Relaxed structures: Fm-3m ZrO2(111) on F-43m InSb(111)A

7 cells of ZrO2(111) on 4 of InSb(111)A, with [12-3] along [10-1]; the film is strained by −2.9% and −2.9% in the plane and +3.4% along its normal. The learned potential PET-MAD placed the film on the substrate, for up to three pairs of terminations. DFT then relaxed up to 6 Å on each side of the interface, with the rest of the substrate held and the rest of the film rigid, and the same atoms of each slab alone.

The strained slab of Fm-3m ZrO2(111) alone (98 O and 49 Zr atoms), relaxed in r2SCAN+rVV10:
147
Lattice="9.2313 0 0 -4.6157 7.9946 0 0 0 33.6" pbc="T T F"
O 7.277 0.398 6.883
O 1.342 1.54 6.883
O 4.639 2.682 6.884
O -1.296 3.824 6.884
O 2.002 4.966 6.884
O 5.298 6.108 6.883
O -0.636 7.251 6.884
Zr 0.022 0.017 7.729
Zr 3.319 1.159 7.729
Zr 6.616 2.301 7.729
Zr 0.682 3.443 7.729
Zr 3.978 4.586 7.729
Zr -1.956 5.727 7.73
Zr 1.341 6.87 7.73
O 5.298 0.778 8.511
O -0.636 1.92 8.511
O 2.66 3.062 8.511
O 5.957 4.205 8.511
O 0.023 5.347 8.511
O 3.32 6.49 8.511
O -2.615 7.631 8.511
O 0.023 0.017 9.939
O 3.32 1.159 9.938
O 6.617 2.301 9.938
O 0.682 3.444 9.938
O 3.979 4.586 9.938
O -1.955 5.728 9.938
O 1.341 6.87 9.938
Zr 5.298 0.779 10.724
Zr -0.637 1.921 10.724
Zr 2.66 3.063 10.724
Zr 5.957 4.205 10.724
Zr 0.023 5.347 10.724
Zr 3.32 6.489 10.724
Zr -2.615 7.631 10.724
O 7.276 0.398 11.507
O 1.342 1.54 11.507
O 4.638 2.682 11.507
O -1.296 3.824 11.507
O 2.001 4.966 11.507
O 5.298 6.108 11.507
O -0.637 7.251 11.507
O 5.298 0.779 12.987
O -0.636 1.921 12.987
O 2.66 3.063 12.987
O 5.957 4.205 12.987
O 0.023 5.348 12.987
O 3.32 6.49 12.987
O -2.615 7.632 12.987
Zr 7.276 0.398 13.766
Zr 1.342 1.54 13.766
Zr 4.638 2.683 13.766
Zr -1.296 3.825 13.766
Zr 2.001 4.967 13.766
Zr 5.298 6.109 13.766
Zr -0.637 7.251 13.766
O 0.023 0.018 14.543
O 3.32 1.16 14.543
O 6.617 2.302 14.543
O 0.682 3.444 14.543
O 3.979 4.586 14.543
O -1.955 5.728 14.543
O 1.341 6.87 14.543
O 7.276 0.399 16.021
O 1.342 1.541 16.021
O 4.638 2.683 16.021
O -1.296 3.825 16.021
O 2.001 4.967 16.021
O 5.298 6.109 16.021
O -0.636 7.251 16.021
Zr 0.023 0.018 16.8
Zr 3.32 1.16 16.8
Zr 6.617 2.302 16.8
Zr 0.682 3.444 16.8
Zr 3.979 4.586 16.8
Zr -1.955 5.728 16.8
Zr 1.342 6.87 16.8
O 5.298 0.779 17.578
O -0.637 1.921 17.578
O 2.66 3.063 17.578
O 5.957 4.205 17.578
O 0.023 5.347 17.578
O 3.32 6.489 17.578
O -2.615 7.631 17.578
O 0.023 0.018 19.056
O 3.32 1.16 19.056
O 6.617 2.302 19.056
O 0.682 3.444 19.056
O 3.979 4.586 19.056
O -1.955 5.728 19.056
O 1.342 6.87 19.056
Zr 5.298 0.779 19.834
Zr -0.636 1.921 19.834
Zr 2.66 3.063 19.834
Zr 5.957 4.205 19.834
Zr 0.023 5.347 19.834
Zr 3.32 6.489 19.834
Zr -2.615 7.631 19.834
O 7.276 0.398 20.612
O 1.342 1.54 20.612
O 4.638 2.683 20.612
O -1.296 3.825 20.612
O 2.001 4.967 20.612
O 5.298 6.109 20.612
O -0.637 7.251 20.612
O 5.3 0.777 22.085
O -0.634 1.919 22.085
O 2.663 3.061 22.085
O 5.96 4.203 22.085
O 0.025 5.346 22.085
O 3.322 6.487 22.085
O -2.612 7.63 22.085
Zr 7.275 0.396 22.86
Zr 1.34 1.538 22.86
Zr 4.637 2.68 22.86
Zr -1.297 3.822 22.86
Zr 2 4.964 22.86
Zr 5.296 6.106 22.86
Zr -0.638 7.248 22.86
O 0.025 0.015 23.645
O 3.322 1.158 23.645
O 6.619 2.3 23.645
O 0.685 3.442 23.645
O 3.982 4.584 23.645
O -1.953 5.726 23.645
O 1.344 6.868 23.645
O 7.278 0.397 25.07
O 1.344 1.539 25.07
O 4.641 2.681 25.07
O -1.294 3.823 25.07
O 2.003 4.965 25.07
O 5.3 6.107 25.07
O -0.634 7.25 25.07
Zr 0.022 0.013 25.854
Zr 3.319 1.155 25.854
Zr 6.616 2.297 25.854
Zr 0.682 3.439 25.854
Zr 3.979 4.581 25.854
Zr -1.956 5.723 25.854
Zr 1.341 6.865 25.854
O 5.301 0.78 26.704
O -0.634 1.922 26.704
O 2.663 3.064 26.704
O 5.96 4.206 26.704
O 0.026 5.348 26.704
O 3.322 6.49 26.704
O -2.612 7.632 26.704

The interface (24 In, 98 O, 24 Sb and 49 Zr atoms), relaxed in r2SCAN+rVV10:
195
Lattice="9.2313 0 0 -4.6157 7.9946 0 0 0 57.6" pbc="T T F"
Sb 4.703 0.044 6.776
Sb 9.156 0.042 6.78
Sb 6.927 3.902 6.778
In 2.316 0.722 8.068
In 6.93 1.331 8.074
In -0.515 5.628 8.063
In 5.147 5.63 8.07
Sb 2.31 1.347 10.824
Sb 0.013 5.321 10.824
Sb 4.603 5.32 10.825
Sb 6.924 1.331 10.888
In 0 2.665 11.782
In 4.616 2.665 11.782
In -2.308 6.662 11.782
In 2.308 6.662 11.782
Sb 0 2.665 14.609
Sb 4.616 2.665 14.609
Sb -2.308 6.662 14.609
Sb 2.308 6.662 14.609
In 0 0 15.551
In 4.616 0 15.551
In -2.308 3.997 15.551
In 2.308 3.997 15.551
Sb 0 0 18.377
Sb 4.616 0 18.377
Sb -2.308 3.997 18.377
Sb 2.308 3.997 18.377
In 2.308 1.332 19.319
In 6.923 1.332 19.319
In 0 5.33 19.319
In 4.616 5.33 19.319
Sb 2.308 1.332 22.146
Sb 6.923 1.332 22.146
Sb 0 5.33 22.146
Sb 4.616 5.33 22.146
In 2.305 6.698 22.987
In 4.604 2.658 23.115
In 0.028 2.654 23.168
In -2.307 6.65 23.182
Sb 2.396 5.5 25.551
Sb 4.492 2.299 25.947
Sb 0.272 2.248 26.031
Sb -2.258 6.319 26.065
In 7.007 3.48 26.177
In 0.378 7.507 26.341
In 4.336 7.488 26.479
In 2.442 3.35 28.152
Sb 2.292 6.607 28.325
O 4.119 1.116 31.011
O 7.403 2.264 31.012
O 1.434 3.411 31.024
O 4.78 4.552 31
O -1.164 5.685 31.005
O -3.8 7.976 31.011
O 2.125 6.854 31.054
Zr 3.455 3.026 31.834
Zr 6.083 0.753 31.862
Zr 0.148 1.874 31.863
Zr 6.748 4.168 31.854
Zr 0.794 5.299 31.863
Zr 4.128 6.448 31.852
Zr -1.821 7.597 31.851
O 8.072 0.36 32.644
O 2.139 1.507 32.626
O 5.418 2.655 32.635
O -0.52 3.785 32.649
O 2.797 4.921 32.62
O -3.137 6.071 32.635
O 0.143 7.211 32.645
O 6.087 0.747 34.061
O 0.162 1.882 34.066
O 3.449 3.024 34.067
O 6.741 4.167 34.071
O 0.818 5.304 34.062
O 4.114 6.444 34.061
O -1.831 7.597 34.067
Zr 2.793 4.924 34.846
Zr 0.154 7.213 34.848
Zr 8.068 0.356 34.85
Zr 2.135 1.503 34.851
Zr 5.426 2.647 34.855
Zr -0.507 3.783 34.856
Zr -3.142 6.07 34.855
O 4.112 1.118 35.636
O 7.409 2.26 35.634
O 1.472 3.406 35.638
O 4.768 4.548 35.639
O -1.161 5.69 35.632
O 2.133 6.832 35.629
O -3.805 7.972 35.637
O 8.067 0.359 37.117
O 2.132 1.501 37.117
O 5.429 2.643 37.117
O -0.505 3.785 37.117
O 2.792 4.927 37.117
O -3.143 6.069 37.117
O 0.154 7.211 37.117
Zr 4.111 1.12 37.895
Zr 7.407 2.262 37.895
Zr 1.473 3.404 37.895
Zr 4.77 4.546 37.895
Zr -1.165 5.688 37.895
Zr 2.132 6.83 37.895
Zr -3.802 7.973 37.895
O 6.089 0.739 38.673
O 0.154 1.881 38.673
O 3.451 3.023 38.673
O 6.748 4.166 38.673
O 0.814 5.308 38.673
O 4.11 6.45 38.673
O -1.824 7.592 38.673
O 4.111 1.12 40.151
O 7.407 2.262 40.151
O 1.473 3.405 40.151
O 4.77 4.546 40.151
O -1.164 5.689 40.151
O 2.132 6.831 40.151
O -3.802 7.973 40.151
Zr 6.089 0.739 40.93
Zr 0.154 1.881 40.93
Zr 3.451 3.023 40.93
Zr 6.748 4.166 40.93
Zr 0.814 5.308 40.93
Zr 4.111 6.45 40.93
Zr -1.824 7.592 40.93
O 8.067 0.359 41.707
O 2.132 1.501 41.707
O 5.429 2.643 41.707
O -0.505 3.785 41.707
O 2.792 4.927 41.707
O -3.143 6.069 41.707
O 0.154 7.211 41.707
O 6.089 0.74 43.185
O 0.154 1.882 43.185
O 3.451 3.024 43.185
O 6.748 4.166 43.185
O 0.814 5.308 43.185
O 4.111 6.45 43.185
O -1.824 7.592 43.185
Zr 8.067 0.359 43.964
Zr 2.132 1.501 43.964
Zr 5.429 2.643 43.964
Zr -0.505 3.785 43.964
Zr 2.792 4.927 43.964
Zr -3.143 6.069 43.964
Zr 0.154 7.211 43.964
O 4.11 1.12 44.742
O 7.407 2.262 44.742
O 1.473 3.404 44.742
O 4.77 4.546 44.742
O -1.165 5.688 44.742
O 2.132 6.83 44.742
O -3.802 7.973 44.742
O 8.069 0.357 46.214
O 2.135 1.499 46.214
O 5.432 2.641 46.214
O -0.503 3.783 46.214
O 2.794 4.925 46.214
O -3.14 6.067 46.214
O 0.157 7.209 46.214
Zr 4.109 1.117 46.99
Zr 7.406 2.26 46.99
Zr 1.472 3.402 46.99
Zr 4.769 4.544 46.99
Zr -1.166 5.686 46.99
Zr 2.131 6.828 46.99
Zr -3.803 7.97 46.99
O 6.091 0.737 47.775
O 0.157 1.879 47.775
O 3.454 3.021 47.775
O 6.751 4.163 47.775
O 0.816 5.306 47.775
O 4.113 6.448 47.775
O -1.821 7.59 47.775
O 4.113 1.119 49.199
O 7.41 2.261 49.199
O 1.475 3.403 49.199
O 4.772 4.545 49.199
O -1.162 5.687 49.199
O 2.135 6.829 49.199
O -3.8 7.971 49.199
Zr 6.088 0.734 49.984
Zr 0.154 1.877 49.984
Zr 3.451 3.019 49.984
Zr 6.748 4.161 49.984
Zr 0.813 5.303 49.984
Zr 4.11 6.445 49.984
Zr -1.824 7.587 49.984
O 8.07 0.359 50.834
O 2.135 1.501 50.834
O 5.432 2.643 50.834
O -0.502 3.785 50.834
O 2.795 4.928 50.834
O -3.14 6.07 50.834
O 0.157 7.212 50.834
